Relaxed surfaces of HgSnCu2Te4 (I-42m)

Miller indices refer to the conventional cell with roughly a = 6.2 Å, c = 12.4 Å. A slab's termination, or an adsorbate's site, needn't be the most stable one. Unless it was free, the lattice is the bulk crystal's, which may come from another functional.

A (001) slab (6 Cu, 3 Hg, 3 Sn and 12 Te atoms), relaxed in r2SCAN:
24
Lattice="6.2586 0 0 0 6.2586 0 0 0 32.8292" pbc="T T F"
Cu 0 3.129 8.413
Te 4.502 1.473 8.46
Te 1.756 4.785 8.46
Hg 0 0 10.185
Sn 3.129 3.129 10.256
Te 1.565 1.578 11.996
Te 4.694 4.681 11.996
Cu 3.129 0 13.313
Cu 0 3.129 13.332
Te 4.709 1.545 14.655
Te 1.55 4.713 14.655
Sn 0 0 16.415
Hg 3.129 3.129 16.415
Te 1.55 1.545 18.175
Te 4.709 4.713 18.175
Cu 3.129 0 19.516
Cu 0 3.129 19.497
Te 4.694 1.578 20.834
Te 1.565 4.681 20.834
Hg 0 0 22.644
Sn 3.129 3.129 22.573
Te 1.756 1.473 24.369
Cu 0 3.129 24.416
Te 4.502 4.785 24.369

A (001) slab (6 Cu, 3 Hg, 3 Sn and 12 Te atoms), relaxed in r2SCAN with the first 12 atoms held:
24
Lattice="6.2586 0 0 0 6.2586 0 0 0 31.0686" pbc="T T F"
Sn 0 0 11.562
Hg 3.129 3.129 11.562
Te 1.547 1.547 13.323
Te 4.712 4.712 13.323
Cu 3.129 0 14.654
Cu 0 3.129 14.654
Te 4.676 1.582 15.985
Te 1.582 4.676 15.985
Hg 0 0 17.745
Sn 3.129 3.129 17.745
Te 1.582 1.582 19.506
Te 4.676 4.676 19.506
Te 2.128 2.128 7.232
Te 4.143 4.143 7.229
Cu 3.14 0.008 8.385
Cu 0.008 3.14 8.385
Te 4.768 1.508 9.788
Te 1.508 4.768 9.788
Cu 6.245 3.138 20.846
Cu 3.138 6.245 20.846
Te 4.748 1.515 22.178
Te 1.515 4.748 22.178
Hg 2.071 2.071 23.443
Sn 0.138 0.138 24.106

A (112) slab (6 Cu, 3 Hg, 3 Sn and 12 Te atoms), relaxed in r2SCAN with the first 8 atoms held:
24
Lattice="7.6037 0 0 0 8.851 0 0 0 22.5021" pbc="T T F"
Te 1.02 2.238 10.739
Te 1.02 6.613 10.739
Te 5.186 0 10.968
Te 5.157 4.425 11.009
Hg 2.452 0 11.763
Cu 6.254 2.213 11.763
Sn 2.452 4.425 11.763
Cu 6.254 6.638 11.763
Te 3.659 2.181 7.164
Te 3.659 6.67 7.164
Te 0.183 0 7.347
Te 0.291 4.425 7.318
Hg 5.211 4.425 8.02
Sn 5.093 0 8.147
Cu 1.262 2.214 8.16
Cu 1.262 6.637 8.16
Te 6.076 2.019 14.346
Te 6.076 6.832 14.346
Te 2.543 4.425 14.642
Te 2.348 0 14.656
Cu 3.612 2.153 14.746
Hg 7.328 4.425 14.75
Cu 3.612 6.698 14.746
Sn 7.373 0 16.001

A (110) slab (6 Cu, 3 Hg, 3 Sn and 12 Te atoms), relaxed in r2SCAN with the first 8 atoms held:
24
Lattice="7.6037 0 0 -2.4522 7.1974 0 0 0 25.3688" pbc="T T F"
Cu 3.802 0 11.591
Te 4.007 2.574 11.565
Cu -1.226 3.599 11.591
Te -1.02 6.173 11.616
Sn 0 0 13.803
Te -0.158 2.804 13.803
Hg 2.576 3.599 13.803
Te 2.446 6.443 13.803
Te -0.919 6.1 6.893
Te 3.939 2.623 7.113
Cu 3.478 0.214 7.727
Cu 6.07 3.836 7.727
Hg -2.244 7.049 9.087
Sn 2.595 3.585 9.331
Te -0.086 2.722 9.457
Te 2.547 6.401 9.457
Cu 3.796 0.032 16.018
Cu 6.345 3.594 16.018
Te -1.048 6.192 16.02
Te 3.95 2.615 16.057
Hg 7.115 0.35 17.718
Te -0.115 3.018 18.245
Te 2.258 6.333 18.245
Sn 2.716 3.498 18.532

A (102) slab (10 Cu, 5 Hg, 5 Sn and 20 Te atoms), relaxed in r2SCAN:
40
Lattice="6.2586 0 0 0 17.5955 0 0 0 23.4078" pbc="T T F"
Te 1.668 8.698 7.068
Te 1.432 4.666 7.161
Te 1.623 17.333 7.154
Sn 3.279 11.05 7.26
Te 1.41 13.144 7.431
Hg 2.601 2.305 7.742
Cu 2.803 6.631 7.93
Cu 2.736 15.21 7.974
Cu 0.188 4.314 9.356
Te 4.819 6.353 9.393
Hg 0.174 8.798 9.417
Te 4.812 15.057 9.366
Sn 0.043 17.462 9.434
Te 4.842 2.282 9.57
Cu 0.071 12.96 9.614
Te 4.682 11.013 9.745
Cu 3.205 2.103 11.541
Te 1.638 4.148 11.522
Te 1.645 12.875 11.649
Sn 3.234 6.465 11.704
Hg 3.19 15.263 11.704
Te 1.645 0.055 11.759
Te 1.638 8.782 11.886
Cu 3.205 10.826 11.867
Te 4.682 1.916 13.663
Te 4.842 10.647 13.837
Cu 0.071 17.565 13.794
Hg 0.174 4.131 13.991
Te 4.819 6.577 14.015
Sn 0.043 13.063 13.974
Te 4.812 15.468 14.042
Cu 0.188 8.616 14.052
Cu 2.736 15.316 15.434
Cu 2.803 6.299 15.478
Hg 2.601 10.624 15.666
Te 1.41 17.381 15.977
Sn 3.279 1.879 16.148
Te 1.432 8.263 16.247
Te 1.668 4.231 16.34
Te 1.623 13.192 16.253
